Relaxed surfaces of Fe5Si3 (I4/mcm)

Miller indices refer to the conventional cell with roughly a = 8.8 Å, c = 4.6 Å. A slab's termination, or an adsorbate's site, needn't be the most stable one. Unless it was free, the lattice is the bulk crystal's, which may come from another functional.

A (101) slab (60 Fe and 36 Si atoms), relaxed in r2SCAN:
96
Lattice="6.6874 0 0 1.5838 13.2565 0 0 0 25.779" pbc="T T F"
Fe 3.282 0.107 7.28
Fe 4.074 6.735 7.28
Si 1.056 0.929 7.429
Si 1.848 7.558 7.429
Si 7.159 4.423 7.618
Si 7.951 11.051 7.618
Fe 4.808 4.419 7.69
Fe 5.6 11.047 7.69
Fe 2.3 2.923 7.846
Fe 3.092 9.551 7.846
Fe 6.449 6.613 8.045
Fe 7.241 13.241 8.045
Si 4.452 2.001 8.123
Si 5.244 8.629 8.123
Fe 2.44 5.412 8.55
Fe 3.232 12.04 8.55
Fe 6.603 2.512 8.961
Fe 7.395 9.14 8.961
Si 4.503 5.961 9.596
Si 5.295 12.589 9.596
Fe 2.513 1.362 9.74
Fe 3.305 7.991 9.74
Si 0.421 0.363 9.757
Fe 4.108 3.648 9.791
Si 1.213 6.991 9.757
Fe 4.9 10.277 9.791
Fe 6.568 4.954 10.002
Fe 7.36 11.582 10.002
Si 1.715 3.52 10.245
Si 2.507 10.148 10.245
Fe 4.946 1.101 10.544
Fe 5.738 7.729 10.544
Fe 2.529 5.543 11.169
Fe 3.321 12.171 11.169
Si 5.702 3.082 11.524
Si 6.494 9.71 11.524
Fe 0.862 1.644 11.746
Fe 1.654 8.273 11.746
Fe 3.352 2.97 11.869
Si 7.079 6.288 11.854
Fe 4.144 9.598 11.869
Si 7.871 12.916 11.854
Fe 4.926 5.254 12.007
Fe 5.717 11.882 12.007
Si 2.953 0.651 12.205
Si 3.745 7.279 12.205
Fe 0.863 4.065 12.59
Fe 1.655 10.694 12.59
Fe 5.033 1.154 13.189
Fe 5.825 7.782 13.189
Si 2.943 4.568 13.574
Si 3.735 11.197 13.574
Fe 1.762 6.594 13.772
Fe 2.554 13.222 13.772
Fe 2.543 2.25 13.91
Si 6.296 5.56 13.925
Fe 3.335 8.878 13.91
Si 7.088 12.188 13.925
Fe 5.033 3.575 14.033
Fe 5.825 10.203 14.033
Si 6.881 2.138 14.255
Si 7.673 8.766 14.255
Fe 4.158 6.304 14.61
Fe 4.95 12.933 14.61
Fe 0.95 4.118 15.235
Fe 1.742 10.747 15.235
Si 4.18 1.699 15.534
Si 4.972 8.328 15.534
Fe 6.014 0.266 15.777
Fe 6.806 6.894 15.777
Fe 1.787 1.571 15.988
Fe 3.382 3.857 16.039
Si 5.474 4.856 16.022
Fe 2.579 8.199 15.988
Fe 4.174 10.485 16.039
Si 6.266 11.485 16.022
Si 2.184 5.887 16.183
Si 2.976 12.515 16.183
Fe 5.98 2.707 16.818
Fe 6.772 9.336 16.818
Fe 4.247 6.436 17.229
Fe 5.039 13.064 17.229
Si 1.443 3.218 17.656
Fe 6.926 5.235 17.734
Si 2.235 9.847 17.656
Fe 7.718 11.863 17.734
Fe 3.595 2.296 17.933
Fe 4.387 8.925 17.933
Fe 1.088 0.801 18.089
Fe 1.88 7.429 18.089
Si 5.424 0.796 18.161
Si 6.216 7.424 18.161
Si 4.839 4.29 18.35
Si 5.631 10.918 18.35
Fe 2.614 5.112 18.499
Fe 3.405 11.74 18.499

A (112) slab (60 Fe and 36 Si atoms), relaxed in r2SCAN:
96
Lattice="6.6874 0 0 0 12.5323 0 0 0 27.7383" pbc="T T F"
Si 1.898 3.133 7.301
Fe 4.338 3.133 7.333
Fe 6.559 1.939 7.488
Fe 6.559 4.327 7.488
Fe 2.435 1.04 8.173
Fe 2.435 5.226 8.173
Si 0.345 6.48 8.24
Si 0.345 12.318 8.24
Si 3.571 7.284 8.651
Si 3.571 11.515 8.651
Fe 4.865 0.912 8.962
Fe 4.865 5.355 8.962
Fe 5.701 8.081 9.345
Fe 5.701 10.717 9.345
Fe 3.214 3.133 9.428
Si 5.577 3.133 9.428
Fe 3.327 9.399 9.489
Fe 0.826 1.83 9.859
Fe 0.826 4.436 9.859
Si 0.85 9.399 9.985
Fe 1.679 7.231 10.13
Fe 1.679 11.568 10.13
Si 6.276 0.007 10.572
Si 6.276 6.259 10.572
Si 2.904 1.033 10.674
Si 2.904 5.233 10.674
Fe 4.107 7.196 11.126
Fe 4.107 11.603 11.126
Si 4.93 9.399 11.341
Fe 4.98 1.847 11.423
Fe 4.98 4.419 11.423
Fe 2.525 3.133 11.693
Fe 2.561 9.399 11.673
Si 0.165 3.133 12.088
Fe 0.084 8.113 12.052
Fe 0.084 10.686 12.052
Fe 0.938 0.912 12.343
Fe 0.938 5.354 12.343
Si 5.499 6.273 12.782
Si 2.153 7.33 12.8
Si 2.153 11.468 12.8
Si 5.499 12.526 12.782
Fe 3.335 0.911 13.233
Fe 3.335 5.355 13.233
Si 4.098 3.133 13.505
Fe 4.239 8.131 13.562
Fe 4.239 10.668 13.562
Fe 1.746 3.133 13.864
Fe 1.774 9.399 13.874
Fe 5.968 1.865 14.176
Fe 5.968 4.402 14.176
Si 6.109 9.399 14.234
Fe 0.184 7.178 14.505
Fe 0.184 11.621 14.505
Si 1.366 1.064 14.938
Si 1.366 5.202 14.938
Si 4.708 0.006 14.956
Si 4.708 6.26 14.956
Fe 2.582 7.178 15.395
Fe 2.582 11.62 15.395
Si 3.355 9.399 15.65
Fe 3.436 1.847 15.686
Fe 3.436 4.42 15.686
Fe 0.995 9.399 16.046
Fe 0.958 3.133 16.065
Fe 5.227 8.113 16.316
Fe 5.227 10.685 16.316
Si 5.277 3.133 16.397
Fe 6.1 0.929 16.613
Fe 6.1 5.337 16.613
Si 0.616 7.3 17.064
Si 0.616 11.499 17.064
Si 3.931 6.273 17.166
Si 3.931 12.525 17.166
Fe 1.841 0.965 17.608
Fe 1.841 5.302 17.608
Si 2.67 3.133 17.753
Fe 2.693 8.097 17.879
Fe 2.693 10.702 17.879
Fe 0.192 3.133 18.25
Fe 0.306 9.399 18.311
Si 4.63 9.399 18.311
Fe 4.506 1.815 18.394
Fe 4.506 4.451 18.394
Fe 5.342 7.178 18.777
Fe 5.342 11.621 18.777
Si 6.636 1.018 19.087
Si 6.636 5.248 19.087
Si 3.175 0.214 19.499
Si 3.175 6.052 19.499
Fe 1.084 7.306 19.565
Fe 1.084 11.492 19.565
Fe 3.649 8.205 20.251
Fe 3.649 10.594 20.251
Si 1.623 9.399 20.437
Fe 5.869 9.399 20.406

A (110) slab (40 Fe and 24 Si atoms), relaxed in r2SCAN:
64
Lattice="6.6874 0 0 -3.1677 8.6429 0 0 0 26.6723" pbc="T T F"
Si 6.236 1.051 6.997
Si 5.41 3.271 7.016
Si 1.341 5.407 7.924
Si 2.943 1.078 7.97
Fe 3.292 3.656 8.029
Fe 1.769 8.009 8.032
Fe 0.964 2.799 8.058
Fe -0.506 7.19 8.115
Fe 0.855 0.303 8.869
Fe -0.739 4.66 8.858
Fe 4.99 1.827 8.951
Fe 3.398 6.124 8.959
Fe 1.752 4.32 10.135
Fe 3.33 0.003 10.191
Fe 2.522 2.146 10.177
Si 0.148 2.524 10.24
Si 4.135 3.947 10.217
Fe 0.977 6.476 10.161
Si -1.406 6.828 10.218
Si 2.552 8.282 10.225
Fe 0.869 0.315 11.482
Fe 5.007 1.839 11.504
Fe -0.714 4.645 11.477
Fe 3.443 6.158 11.477
Si 2.939 1.088 12.275
Si 1.363 5.392 12.255
Fe 0.965 2.807 12.423
Fe 3.348 3.684 12.417
Fe -0.627 7.121 12.409
Fe 1.77 8.001 12.417
Si -0.392 1.082 13.336
Si -1.186 3.244 13.335
Si 4.706 5.399 13.337
Si 3.912 7.561 13.337
Fe 2.554 5.836 14.249
Fe 1.749 0.642 14.256
Fe 4.147 1.522 14.263
Fe 0.172 4.959 14.256
Si 2.156 3.251 14.417
Si 0.581 7.555 14.397
Fe 0.077 2.485 15.196
Fe 4.234 3.998 15.196
Fe -1.487 6.803 15.168
Fe 2.651 8.328 15.19
Si 0.967 0.361 16.448
Si 3.372 6.119 16.433
Si 4.926 1.814 16.455
Fe 2.543 2.167 16.511
Fe 1.767 4.323 16.537
Si -0.615 4.695 16.455
Fe 0.998 6.497 16.496
Fe 0.19 8.64 16.482
Fe 0.122 2.519 17.713
Fe -1.47 6.816 17.721
Fe 4.259 3.983 17.814
Fe 2.664 8.339 17.803
Fe 1.751 0.634 18.64
Fe 4.026 1.453 18.558
Fe 0.227 4.987 18.643
Fe 2.555 5.844 18.614
Si 2.179 3.236 18.749
Si 0.577 7.565 18.702
Si -1.891 5.372 19.656
Si -2.716 7.592 19.675

A (100) slab (60 Fe and 36 Si atoms), relaxed in r2SCAN with the first 32 atoms held:
96
Lattice="4.6025 0 0 0 17.7414 0 0 0 26.9498" pbc="T T F"
Fe 2.301 3.765 11.507
Fe 0 5.1 11.505
Fe 2.301 12.636 11.507
Fe 0 13.971 11.505
Fe 0 0.661 12.009
Fe 2.301 8.197 12.011
Fe 0 9.532 12.009
Fe 2.301 17.067 12.011
Si 0 2.964 12.507
Si 2.301 5.894 12.515
Si 0 11.834 12.507
Si 2.301 14.764 12.515
Fe 2.301 1.965 13.31
Fe 0 6.904 13.306
Fe 2.301 10.836 13.31
Fe 0 15.775 13.306
Si 1.151 0 13.976
Si 3.452 0 13.976
Fe 1.148 4.435 13.976
Fe 3.455 4.435 13.976
Si 1.151 8.871 13.976
Si 3.452 8.871 13.976
Fe 1.148 13.306 13.976
Fe 3.455 13.306 13.976
Fe 0 1.966 14.646
Fe 2.301 6.905 14.641
Fe 0 10.837 14.646
Fe 2.301 15.776 14.641
Si 2.301 2.977 15.437
Si 0 5.907 15.444
Si 2.301 11.848 15.437
Si 0 14.778 15.444
Fe 2.301 0.734 7.265
Fe 0 8.197 7.296
Fe 2.301 9.604 7.265
Fe 0 17.068 7.296
Fe 0 3.902 7.622
Fe 2.301 5.097 7.615
Fe 0 12.773 7.622
Fe 2.301 13.967 7.615
Si 0 1.58 7.886
Si 2.301 7.362 7.923
Si 0 10.45 7.886
Si 2.301 16.233 7.923
Fe 0 6.347 8.757
Fe 0 15.218 8.757
Fe 2.301 2.431 8.862
Fe 2.301 11.302 8.862
Fe 1.148 0.006 9.51
Fe 3.455 0.006 9.51
Fe 1.148 8.877 9.51
Fe 3.455 8.877 9.51
Si 1.159 4.406 9.55
Si 3.444 4.406 9.55
Si 1.159 13.276 9.55
Si 3.444 13.276 9.55
Fe 0 2.412 10.183
Fe 2.301 6.434 10.191
Fe 0 11.283 10.183
Fe 2.301 15.305 10.191
Si 2.301 1.464 11.03
Si 0 7.398 10.992
Si 2.301 10.334 11.03
Si 0 16.269 10.992
Fe 2.301 0.687 15.949
Fe 0 8.21 15.939
Fe 2.301 9.558 15.949
Fe 0 17.08 15.939
Fe 0 3.803 16.515
Fe 2.301 5.086 16.539
Fe 0 12.674 16.515
Fe 2.301 13.956 16.539
Si 0 1.479 16.922
Si 2.301 7.396 16.897
Si 0 10.35 16.922
Si 2.301 16.267 16.897
Fe 2.301 2.557 17.742
Fe 0 6.352 17.698
Fe 2.301 11.428 17.742
Fe 0 15.222 17.698
Fe 1.148 8.849 18.393
Fe 3.455 8.849 18.393
Fe 1.148 17.72 18.393
Fe 3.455 17.72 18.393
Si 1.149 4.475 18.724
Si 3.454 4.475 18.724
Si 1.149 13.346 18.724
Si 3.454 13.346 18.724
Fe 0 2.319 19.039
Fe 0 11.19 19.039
Fe 2.301 6.581 19.113
Fe 2.301 15.451 19.113
Si 2.301 1.514 19.795
Si 0 7.297 19.817
Si 2.301 10.384 19.795
Si 0 16.168 19.817
